Relaxed structures from a DFT study of SiH2F adsorbed on Rh(111)

They can include metastable forms and reference structures, such as a clean host or a free molecule. Learned potentials proposed many of the starting structures, and made any amorphous part.

A slab (FH2Rh64Si), relaxed in rev-vdW-DF2 with the first 32 atoms held:
68
Lattice="10.7803 0 0 -5.3901 9.336 0 0 0 22.5" pbc="T T F"
Rh 0 1.556 6
Rh 2.695 1.556 6
Rh 5.39 1.556 6
Rh 8.085 1.556 6
Rh -1.347 3.89 6
Rh 1.347 3.89 6
Rh 4.043 3.89 6
Rh 6.738 3.89 6
Rh -2.695 6.224 6
Rh 0 6.224 6
Rh 2.695 6.224 6
Rh 5.39 6.224 6
Rh -4.043 8.558 6
Rh -1.348 8.558 6
Rh 1.348 8.558 6
Rh 4.043 8.558 6
Rh 1.347 0.778 8.2
Rh 4.043 0.778 8.2
Rh 6.738 0.778 8.2
Rh 9.433 0.778 8.2
Rh 0 3.112 8.2
Rh 2.695 3.112 8.2
Rh 5.39 3.112 8.2
Rh 8.085 3.112 8.2
Rh -1.347 5.446 8.2
Rh 1.347 5.446 8.2
Rh 4.043 5.446 8.2
Rh 6.738 5.446 8.2
Rh -2.695 7.78 8.2
Rh 0 7.78 8.2
Rh 2.695 7.78 8.2
Rh 5.39 7.78 8.2
Rh 2.687 0.005 10.367
Rh 5.385 0.003 10.364
Rh 8.091 0.007 10.367
Rh 10.772 0.01 10.373
Rh -1.35 2.34 10.387
Rh 1.333 2.339 10.372
Rh 4.034 2.335 10.365
Rh 6.742 2.342 10.366
Rh -0.006 4.661 10.374
Rh 2.681 4.667 10.367
Rh 5.394 4.667 10.366
Rh 8.085 4.664 10.374
Rh -4.043 7.007 10.366
Rh -1.353 7.001 10.37
Rh 1.338 7.004 10.363
Rh 4.038 7.014 10.367
Rh 5.369 1.558 12.528
Rh 1.372 3.913 12.535
Rh 4.031 3.899 12.527
Rh 6.688 3.902 12.537
Rh 2.688 6.227 12.524
Rh 5.373 6.228 12.526
Rh 4.02 8.533 12.536
Rh -1.344 8.57 12.532
Rh 1.332 8.556 12.529
Rh 0.031 1.534 12.632
Rh 8 1.522 12.593
Rh 2.721 1.571 12.557
Rh -1.362 3.942 12.625
Rh -2.735 6.256 12.557
Rh 0.02 6.25 12.557
Rh -4.043 8.53 12.553
H 1.341 0.779 13.589
H -1.368 5.475 13.578
Si 9.379 2.317 14.232
F 9.379 2.321 15.83

A slab (FH2Rh64Si), relaxed in rev-vdW-DF2 with the first 32 atoms held:
68
Lattice="10.7803 0 0 -5.3901 9.336 0 0 0 22.5" pbc="T T F"
Rh 0 1.556 6
Rh 2.695 1.556 6
Rh 5.39 1.556 6
Rh 8.085 1.556 6
Rh -1.347 3.89 6
Rh 1.347 3.89 6
Rh 4.043 3.89 6
Rh 6.738 3.89 6
Rh -2.695 6.224 6
Rh 0 6.224 6
Rh 2.695 6.224 6
Rh 5.39 6.224 6
Rh -4.043 8.558 6
Rh -1.348 8.558 6
Rh 1.348 8.558 6
Rh 4.043 8.558 6
Rh 1.347 0.778 8.2
Rh 4.043 0.778 8.2
Rh 6.738 0.778 8.2
Rh 9.433 0.778 8.2
Rh 0 3.112 8.2
Rh 2.695 3.112 8.2
Rh 5.39 3.112 8.2
Rh 8.085 3.112 8.2
Rh -1.347 5.446 8.2
Rh 1.347 5.446 8.2
Rh 4.043 5.446 8.2
Rh 6.738 5.446 8.2
Rh -2.695 7.78 8.2
Rh 0 7.78 8.2
Rh 2.695 7.78 8.2
Rh 5.39 7.78 8.2
Rh 2.686 0.005 10.364
Rh 5.385 0.012 10.366
Rh 8.085 0.001 10.363
Rh 1.347 2.338 10.371
Rh 4.045 2.343 10.376
Rh 6.725 2.341 10.364
Rh 9.429 2.336 10.361
Rh -0.001 4.668 10.363
Rh 2.701 4.672 10.374
Rh 5.381 4.673 10.39
Rh 8.072 4.676 10.364
Rh -1.36 7.001 10.366
Rh 1.353 6.999 10.364
Rh 4.041 6.995 10.373
Rh 6.731 6.996 10.376
Rh 5.386 9.335 10.371
Rh 5.398 1.53 12.536
Rh -0.021 1.568 12.531
Rh 8.083 1.554 12.53
Rh -1.346 3.893 12.53
Rh -2.668 6.231 12.536
Rh -0.01 6.232 12.526
Rh 2.645 6.253 12.536
Rh -1.351 8.56 12.522
Rh 1.336 8.562 12.526
Rh 2.683 1.525 12.553
Rh 6.808 3.849 12.592
Rh 1.3 3.911 12.559
Rh 3.995 3.869 12.627
Rh 5.384 6.277 12.626
Rh -4.022 8.585 12.553
Rh 4.001 8.59 12.559
H 2.665 3.108 13.575
H 5.378 7.807 13.576
Si 5.426 4.65 14.228
F 5.43 4.652 15.826

A slab (FH2Rh64Si), relaxed in rev-vdW-DF2 with the first 32 atoms held:
68
Lattice="10.7803 0 0 -5.3901 9.336 0 0 0 22.5" pbc="T T F"
Rh 0 1.556 6
Rh 2.695 1.556 6
Rh 5.39 1.556 6
Rh 8.085 1.556 6
Rh -1.347 3.89 6
Rh 1.347 3.89 6
Rh 4.043 3.89 6
Rh 6.738 3.89 6
Rh -2.695 6.224 6
Rh 0 6.224 6
Rh 2.695 6.224 6
Rh 5.39 6.224 6
Rh -4.043 8.558 6
Rh -1.348 8.558 6
Rh 1.348 8.558 6
Rh 4.043 8.558 6
Rh 1.347 0.778 8.2
Rh 4.043 0.778 8.2
Rh 6.738 0.778 8.2
Rh 9.433 0.778 8.2
Rh 0 3.112 8.2
Rh 2.695 3.112 8.2
Rh 5.39 3.112 8.2
Rh 8.085 3.112 8.2
Rh -1.347 5.446 8.2
Rh 1.347 5.446 8.2
Rh 4.043 5.446 8.2
Rh 6.738 5.446 8.2
Rh -2.695 7.78 8.2
Rh 0 7.78 8.2
Rh 2.695 7.78 8.2
Rh 5.39 7.78 8.2
Rh 2.684 0.009 10.365
Rh 5.383 0.004 10.36
Rh 8.086 0.011 10.365
Rh 10.774 0.003 10.365
Rh -1.342 2.342 10.382
Rh 1.334 2.339 10.377
Rh 4.029 2.337 10.364
Rh 6.743 2.337 10.365
Rh -0.008 4.661 10.378
Rh 2.69 4.672 10.354
Rh 5.388 4.671 10.366
Rh 8.078 4.673 10.363
Rh -1.349 6.997 10.366
Rh 1.337 6.997 10.364
Rh 4.039 7.006 10.368
Rh 6.734 7.005 10.366
Rh 8.038 1.543 12.533
Rh 2.719 1.554 12.54
Rh 5.379 1.559 12.523
Rh 4.038 3.893 12.524
Rh 2.684 6.23 12.524
Rh 5.365 6.222 12.525
Rh -0.001 6.259 12.536
Rh -1.356 8.563 12.525
Rh 1.34 8.559 12.522
Rh -0.007 1.532 12.649
Rh 1.39 3.919 12.604
Rh 6.695 3.888 12.558
Rh -2.716 6.258 12.556
Rh -4.024 8.542 12.559
Rh 4.006 8.548 12.558
Rh -1.387 3.911 12.66
H 8.083 4.666 13.591
H 5.397 9.317 13.574
Si 0.033 3.144 14.278
F 0.037 3.144 15.875

A slab (FH2Rh64Si), relaxed in rev-vdW-DF2 with the first 32 atoms held:
68
Lattice="10.7803 0 0 -5.3901 9.336 0 0 0 22.5" pbc="T T F"
Rh 0 1.556 6
Rh 2.695 1.556 6
Rh 5.39 1.556 6
Rh 8.085 1.556 6
Rh -1.347 3.89 6
Rh 1.347 3.89 6
Rh 4.043 3.89 6
Rh 6.738 3.89 6
Rh -2.695 6.224 6
Rh 0 6.224 6
Rh 2.695 6.224 6
Rh 5.39 6.224 6
Rh -4.043 8.558 6
Rh -1.348 8.558 6
Rh 1.348 8.558 6
Rh 4.043 8.558 6
Rh 1.347 0.778 8.2
Rh 4.043 0.778 8.2
Rh 6.738 0.778 8.2
Rh 9.433 0.778 8.2
Rh 0 3.112 8.2
Rh 2.695 3.112 8.2
Rh 5.39 3.112 8.2
Rh 8.085 3.112 8.2
Rh -1.347 5.446 8.2
Rh 1.347 5.446 8.2
Rh 4.043 5.446 8.2
Rh 6.738 5.446 8.2
Rh -2.695 7.78 8.2
Rh 0 7.78 8.2
Rh 2.695 7.78 8.2
Rh 5.39 7.78 8.2
Rh 2.694 -0.001 10.37
Rh 10.776 0.002 10.365
Rh -1.351 2.341 10.368
Rh 1.341 2.345 10.377
Rh 4.037 2.337 10.366
Rh 6.732 2.336 10.365
Rh -2.696 4.672 10.364
Rh -0.005 4.673 10.369
Rh 2.684 4.672 10.37
Rh 5.385 4.672 10.365
Rh -4.041 7.003 10.37
Rh -1.352 7.004 10.366
Rh 1.339 7.002 10.368
Rh 4.032 7.004 10.366
Rh -0.004 9.333 10.367
Rh 2.686 9.335 10.37
Rh -0.009 1.552 12.53
Rh 2.692 1.554 12.531
Rh 5.384 1.56 12.531
Rh 8.078 1.559 12.533
Rh -1.367 3.888 12.533
Rh 4.043 3.892 12.529
Rh 6.729 3.893 12.528
Rh -2.704 6.228 12.534
Rh 2.702 6.234 12.531
Rh 5.383 6.228 12.532
Rh -4.05 8.561 12.534
Rh -1.354 8.56 12.534
Rh 1.341 8.566 12.537
Rh 4.039 8.563 12.531
Rh 1.346 3.88 12.555
Rh -0.002 6.224 12.6
Si 0.311 5.819 14.861
F 1.077 4.381 15.142
H 1.177 6.834 15.545
H -0.979 5.7 15.614

A slab (FH2Rh64Si), relaxed in rev-vdW-DF2 with the first 32 atoms held:
68
Lattice="10.7803 0 0 -5.3901 9.336 0 0 0 22.5" pbc="T T F"
Rh 0 1.556 6
Rh 2.695 1.556 6
Rh 5.39 1.556 6
Rh 8.085 1.556 6
Rh -1.347 3.89 6
Rh 1.347 3.89 6
Rh 4.043 3.89 6
Rh 6.738 3.89 6
Rh -2.695 6.224 6
Rh 0 6.224 6
Rh 2.695 6.224 6
Rh 5.39 6.224 6
Rh -4.043 8.558 6
Rh -1.348 8.558 6
Rh 1.348 8.558 6
Rh 4.043 8.558 6
Rh 1.347 0.778 8.2
Rh 4.043 0.778 8.2
Rh 6.738 0.778 8.2
Rh 9.433 0.778 8.2
Rh 0 3.112 8.2
Rh 2.695 3.112 8.2
Rh 5.39 3.112 8.2
Rh 8.085 3.112 8.2
Rh -1.347 5.446 8.2
Rh 1.347 5.446 8.2
Rh 4.043 5.446 8.2
Rh 6.738 5.446 8.2
Rh -2.695 7.78 8.2
Rh 0 7.78 8.2
Rh 2.695 7.78 8.2
Rh 5.39 7.78 8.2
Rh -0.005 0.007 10.365
Rh 2.69 0.003 10.364
Rh 5.384 0.007 10.363
Rh 8.08 0.012 10.366
Rh 1.34 2.338 10.367
Rh 4.041 2.339 10.37
Rh 6.742 2.342 10.374
Rh 9.422 2.344 10.372
Rh -0.012 4.67 10.373
Rh 2.691 4.666 10.365
Rh 5.394 4.67 10.374
Rh 8.08 4.667 10.388
Rh -1.35 6.993 10.367
Rh 1.335 7 10.367
Rh 4.047 6.999 10.366
Rh 6.733 6.994 10.365
Rh 2.687 1.546 12.532
Rh 8.078 1.523 12.535
Rh 2.684 6.236 12.526
Rh 0.011 6.256 12.536
Rh 5.356 6.261 12.537
Rh -4.055 8.575 12.529
Rh -1.353 8.572 12.529
Rh 1.342 8.562 12.523
Rh 4.03 8.564 12.527
Rh 0 1.525 12.556
Rh 5.379 1.524 12.557
Rh -1.313 3.873 12.633
Rh 1.372 3.905 12.553
Rh 3.995 3.91 12.556
Rh 6.686 3.876 12.626
Rh -2.707 6.316 12.593
H -0.004 3.116 13.588
H 5.355 3.114 13.577
Si -2.705 4.723 14.232
F -2.708 4.723 15.83
